Relaxed structures from a DFT study of HI adsorbed on Ru(0001) precovered with 11.8 O per nm²

They can include metastable forms and reference structures, such as a clean host or a free molecule. Learned potentials proposed many of the starting structures, and made any amorphous part.

A slab (HIO12Ru64), relaxed in rev-vdW-DF2 with the first 32 atoms held:
78
Lattice="10.8425 0 0 -5.4212 9.3898 0 0 0 25" pbc="T T F"
Ru 0 1.565 6
Ru 2.711 1.565 6
Ru 5.421 1.565 6
Ru 8.132 1.565 6
Ru -1.355 3.912 6
Ru 1.355 3.912 6
Ru 4.066 3.912 6
Ru 6.777 3.912 6
Ru -2.711 6.26 6
Ru 0 6.26 6
Ru 2.711 6.26 6
Ru 5.421 6.26 6
Ru -4.066 8.607 6
Ru -1.355 8.607 6
Ru 1.355 8.607 6
Ru 4.066 8.607 6
Ru 1.355 0.783 8.138
Ru 4.066 0.783 8.138
Ru 6.777 0.783 8.138
Ru 9.487 0.783 8.138
Ru 0 3.13 8.138
Ru 2.711 3.13 8.138
Ru 5.421 3.13 8.138
Ru 8.132 3.13 8.138
Ru -1.355 5.477 8.138
Ru 1.355 5.477 8.138
Ru 4.066 5.477 8.138
Ru 6.777 5.477 8.138
Ru -2.711 7.825 8.138
Ru 0 7.825 8.138
Ru 2.711 7.825 8.138
Ru 5.421 7.825 8.138
Ru -0.008 1.584 10.257
Ru 2.704 1.569 10.312
Ru 5.413 1.584 10.257
Ru 8.126 1.568 10.313
Ru -1.341 3.905 10.256
Ru 1.335 3.911 10.259
Ru 4.081 3.904 10.255
Ru 6.756 3.91 10.257
Ru -2.718 6.279 10.258
Ru -0.006 6.264 10.314
Ru 2.701 6.278 10.259
Ru 5.415 6.264 10.312
Ru -4.052 8.599 10.256
Ru -1.376 8.604 10.259
Ru 1.369 8.598 10.257
Ru 4.046 8.605 10.258
Ru 1.373 0.79 12.426
Ru 4.045 0.798 12.428
Ru 6.795 0.791 12.426
Ru 9.466 0.794 12.43
Ru 2.715 3.109 12.426
Ru 8.134 3.109 12.426
Ru -1.336 5.485 12.427
Ru 1.333 5.49 12.434
Ru 4.087 5.484 12.425
Ru 6.754 5.488 12.427
Ru 0.003 7.804 12.428
Ru 5.423 7.805 12.426
Ru -0.004 3.131 12.461
Ru 5.418 3.131 12.462
Ru -2.714 7.827 12.462
Ru 2.708 7.827 12.461
O 0.003 1.555 13.659
O 5.425 1.555 13.66
O -1.365 3.911 13.67
O 1.368 3.908 13.658
O 4.059 3.916 13.665
O 6.787 3.914 13.659
O -2.714 6.248 13.656
O 2.723 6.25 13.655
O -4.073 8.612 13.665
O -1.348 8.618 13.655
O 1.351 8.616 13.668
O 4.076 8.61 13.658
H -0.698 4.842 15.98
I 0.02 6.294 16.157

A slab (HIO12Ru64), relaxed in rev-vdW-DF2 with the first 32 atoms held:
78
Lattice="10.8425 0 0 -5.4212 9.3898 0 0 0 25" pbc="T T F"
Ru 0 1.565 6
Ru 2.711 1.565 6
Ru 5.421 1.565 6
Ru 8.132 1.565 6
Ru -1.355 3.912 6
Ru 1.355 3.912 6
Ru 4.066 3.912 6
Ru 6.777 3.912 6
Ru -2.711 6.26 6
Ru 0 6.26 6
Ru 2.711 6.26 6
Ru 5.421 6.26 6
Ru -4.066 8.607 6
Ru -1.355 8.607 6
Ru 1.355 8.607 6
Ru 4.066 8.607 6
Ru 1.355 0.783 8.138
Ru 4.066 0.783 8.138
Ru 6.777 0.783 8.138
Ru 9.487 0.783 8.138
Ru 0 3.13 8.138
Ru 2.711 3.13 8.138
Ru 5.421 3.13 8.138
Ru 8.132 3.13 8.138
Ru -1.355 5.477 8.138
Ru 1.355 5.477 8.138
Ru 4.066 5.477 8.138
Ru 6.777 5.477 8.138
Ru -2.711 7.825 8.138
Ru 0 7.825 8.138
Ru 2.711 7.825 8.138
Ru 5.421 7.825 8.138
Ru -0.009 1.583 10.259
Ru 2.704 1.569 10.312
Ru 5.414 1.584 10.259
Ru 8.125 1.568 10.314
Ru -1.343 3.904 10.256
Ru 1.336 3.91 10.258
Ru 4.079 3.905 10.256
Ru 6.756 3.909 10.258
Ru -2.719 6.279 10.257
Ru -0.006 6.263 10.313
Ru 2.703 6.278 10.258
Ru 5.414 6.263 10.312
Ru -4.052 8.6 10.255
Ru -1.376 8.605 10.257
Ru 1.369 8.601 10.257
Ru 4.046 8.606 10.259
Ru 1.375 0.79 12.427
Ru 4.042 0.793 12.428
Ru 6.796 0.791 12.429
Ru 9.465 0.796 12.434
Ru 2.712 3.11 12.427
Ru 8.134 3.109 12.427
Ru -1.337 5.487 12.426
Ru 1.334 5.489 12.431
Ru 4.084 5.486 12.427
Ru 6.756 5.492 12.428
Ru 0.001 7.804 12.427
Ru 5.425 7.803 12.425
Ru -0.003 3.133 12.461
Ru 5.417 3.132 12.462
Ru -2.714 7.827 12.462
Ru 2.706 7.827 12.462
O 0.009 1.556 13.659
O 5.415 1.554 13.656
O -1.36 3.922 13.67
O 1.365 3.915 13.66
O 4.058 3.917 13.665
O 6.785 3.921 13.656
O -2.708 6.25 13.66
O 2.713 6.25 13.659
O -4.073 8.612 13.666
O -1.346 8.609 13.661
O 1.344 8.607 13.668
O 4.08 8.603 13.656
H 8.997 2.899 15.938
I 8.113 1.551 16.171

A slab (HIO12Ru64), relaxed in rev-vdW-DF2 with the first 32 atoms held:
78
Lattice="10.8425 0 0 -5.4212 9.3898 0 0 0 25" pbc="T T F"
Ru 0 1.565 6
Ru 2.711 1.565 6
Ru 5.421 1.565 6
Ru 8.132 1.565 6
Ru -1.355 3.912 6
Ru 1.355 3.912 6
Ru 4.066 3.912 6
Ru 6.777 3.912 6
Ru -2.711 6.26 6
Ru 0 6.26 6
Ru 2.711 6.26 6
Ru 5.421 6.26 6
Ru -4.066 8.607 6
Ru -1.355 8.607 6
Ru 1.355 8.607 6
Ru 4.066 8.607 6
Ru 1.355 0.783 8.138
Ru 4.066 0.783 8.138
Ru 6.777 0.783 8.138
Ru 9.487 0.783 8.138
Ru 0 3.13 8.138
Ru 2.711 3.13 8.138
Ru 5.421 3.13 8.138
Ru 8.132 3.13 8.138
Ru -1.355 5.477 8.138
Ru 1.355 5.477 8.138
Ru 4.066 5.477 8.138
Ru 6.777 5.477 8.138
Ru -2.711 7.825 8.138
Ru 0 7.825 8.138
Ru 2.711 7.825 8.138
Ru 5.421 7.825 8.138
Ru -0.008 1.584 10.259
Ru 2.705 1.569 10.313
Ru 5.413 1.584 10.258
Ru 8.125 1.569 10.313
Ru -1.341 3.904 10.255
Ru 1.335 3.91 10.257
Ru 4.08 3.904 10.256
Ru 6.756 3.91 10.258
Ru -2.719 6.279 10.258
Ru -0.006 6.264 10.313
Ru 2.703 6.278 10.258
Ru 5.415 6.263 10.313
Ru -4.052 8.599 10.255
Ru -1.376 8.605 10.258
Ru 1.369 8.599 10.255
Ru 4.045 8.604 10.258
Ru 1.374 0.791 12.425
Ru 4.045 0.794 12.431
Ru 6.795 0.791 12.428
Ru 9.466 0.795 12.429
Ru 2.712 3.11 12.427
Ru 8.134 3.11 12.427
Ru -1.337 5.485 12.427
Ru 1.334 5.489 12.431
Ru 4.084 5.486 12.427
Ru 6.756 5.49 12.431
Ru 0.002 7.805 12.427
Ru 5.423 7.805 12.424
Ru -0.003 3.134 12.46
Ru 5.418 3.132 12.462
Ru -2.712 7.826 12.459
Ru 2.705 7.826 12.459
O 0.002 1.558 13.664
O 5.423 1.555 13.658
O -1.362 3.917 13.667
O 1.365 3.915 13.66
O 4.058 3.917 13.665
O 6.786 3.916 13.658
O -2.708 6.251 13.657
O 2.712 6.251 13.658
O -4.072 8.612 13.661
O -1.346 8.61 13.658
O 1.348 8.612 13.665
O 4.074 8.61 13.654
H 0.002 0.842 15.822
I 5.415 8.985 16.871

A slab (HIO12Ru64), relaxed in rev-vdW-DF2 with the first 32 atoms held:
78
Lattice="10.8425 0 0 -5.4212 9.3898 0 0 0 25" pbc="T T F"
Ru 0 1.565 6
Ru 2.711 1.565 6
Ru 5.421 1.565 6
Ru 8.132 1.565 6
Ru -1.355 3.912 6
Ru 1.355 3.912 6
Ru 4.066 3.912 6
Ru 6.777 3.912 6
Ru -2.711 6.26 6
Ru 0 6.26 6
Ru 2.711 6.26 6
Ru 5.421 6.26 6
Ru -4.066 8.607 6
Ru -1.355 8.607 6
Ru 1.355 8.607 6
Ru 4.066 8.607 6
Ru 1.355 0.783 8.138
Ru 4.066 0.783 8.138
Ru 6.777 0.783 8.138
Ru 9.487 0.783 8.138
Ru 0 3.13 8.138
Ru 2.711 3.13 8.138
Ru 5.421 3.13 8.138
Ru 8.132 3.13 8.138
Ru -1.355 5.477 8.138
Ru 1.355 5.477 8.138
Ru 4.066 5.477 8.138
Ru 6.777 5.477 8.138
Ru -2.711 7.825 8.138
Ru 0 7.825 8.138
Ru 2.711 7.825 8.138
Ru 5.421 7.825 8.138
Ru 0 1.573 10.232
Ru 5.412 1.576 10.232
Ru -1.349 3.921 10.245
Ru 6.76 3.92 10.246
Ru 2.707 1.556 10.283
Ru 8.126 1.564 10.32
Ru 1.338 3.918 10.286
Ru 4.074 3.916 10.287
Ru -2.716 6.263 10.287
Ru -0.008 6.256 10.264
Ru 2.706 6.263 10.252
Ru 5.421 6.259 10.264
Ru -4.066 8.604 10.265
Ru -1.364 8.608 10.264
Ru 1.354 8.601 10.27
Ru 4.065 8.601 10.268
Ru 1.374 0.812 12.401
Ru 4.042 0.811 12.405
Ru 6.798 0.795 12.425
Ru 9.467 0.8 12.428
Ru 0.018 3.12 12.386
Ru 2.702 3.128 12.374
Ru 5.402 3.125 12.394
Ru 8.13 3.096 12.404
Ru 1.364 5.434 12.407
Ru 4.055 5.436 12.409
Ru -1.332 5.459 12.477
Ru 6.748 5.459 12.482
Ru 0 7.819 12.507
Ru 5.423 7.818 12.508
Ru -2.711 7.861 12.48
Ru 2.711 7.852 12.483
O 5.388 1.601 13.644
O 0.046 1.608 13.665
O -1.328 3.836 13.655
O 6.754 3.837 13.661
O 0.057 6.181 13.695
O 2.711 6.163 13.656
O 5.362 6.181 13.704
O -2.71 6.256 13.669
O -4.04 8.69 13.686
O -1.38 8.686 13.686
O 1.373 8.666 13.696
O 4.049 8.67 13.694
I 2.71 3.105 15.125
H 1.276 2.296 15.278

A slab (HIO12Ru64), relaxed in rev-vdW-DF2 with the first 32 atoms held:
78
Lattice="10.8425 0 0 -5.4212 9.3898 0 0 0 25" pbc="T T F"
Ru 0 1.565 6
Ru 2.711 1.565 6
Ru 5.421 1.565 6
Ru 8.132 1.565 6
Ru -1.355 3.912 6
Ru 1.355 3.912 6
Ru 4.066 3.912 6
Ru 6.777 3.912 6
Ru -2.711 6.26 6
Ru 0 6.26 6
Ru 2.711 6.26 6
Ru 5.421 6.26 6
Ru -4.066 8.607 6
Ru -1.355 8.607 6
Ru 1.355 8.607 6
Ru 4.066 8.607 6
Ru 1.355 0.783 8.138
Ru 4.066 0.783 8.138
Ru 6.777 0.783 8.138
Ru 9.487 0.783 8.138
Ru 0 3.13 8.138
Ru 2.711 3.13 8.138
Ru 5.421 3.13 8.138
Ru 8.132 3.13 8.138
Ru -1.355 5.477 8.138
Ru 1.355 5.477 8.138
Ru 4.066 5.477 8.138
Ru 6.777 5.477 8.138
Ru -2.711 7.825 8.138
Ru 0 7.825 8.138
Ru 2.711 7.825 8.138
Ru 5.421 7.825 8.138
Ru -0.008 1.584 10.258
Ru 2.704 1.568 10.313
Ru 5.413 1.583 10.259
Ru 8.126 1.568 10.313
Ru -1.341 3.904 10.256
Ru 1.335 3.91 10.258
Ru 4.08 3.905 10.255
Ru 6.756 3.91 10.257
Ru -2.719 6.279 10.258
Ru -0.006 6.264 10.314
Ru 2.703 6.279 10.258
Ru 5.415 6.264 10.313
Ru -4.052 8.599 10.256
Ru -1.376 8.605 10.258
Ru 1.369 8.599 10.255
Ru 4.046 8.605 10.258
Ru 1.373 0.791 12.427
Ru 4.044 0.796 12.43
Ru 6.795 0.792 12.427
Ru 9.467 0.794 12.431
Ru 2.71 3.11 12.424
Ru 8.136 3.109 12.424
Ru -1.337 5.486 12.428
Ru 1.335 5.49 12.432
Ru 4.084 5.487 12.426
Ru 6.756 5.491 12.429
Ru 0.002 7.806 12.427
Ru 5.423 7.805 12.428
Ru -0.004 3.133 12.461
Ru 5.418 3.132 12.458
Ru -2.714 7.827 12.462
Ru 2.707 7.828 12.462
O 0.002 1.556 13.658
O 5.423 1.558 13.665
O -1.363 3.917 13.665
O 1.365 3.916 13.659
O 4.057 3.917 13.661
O 6.787 3.915 13.654
O -2.709 6.251 13.658
O 2.713 6.251 13.658
O -4.073 8.612 13.665
O -1.346 8.612 13.658
O 1.348 8.614 13.665
O 4.075 8.61 13.659
H 5.434 2.358 15.845
I 5.448 3.629 16.865
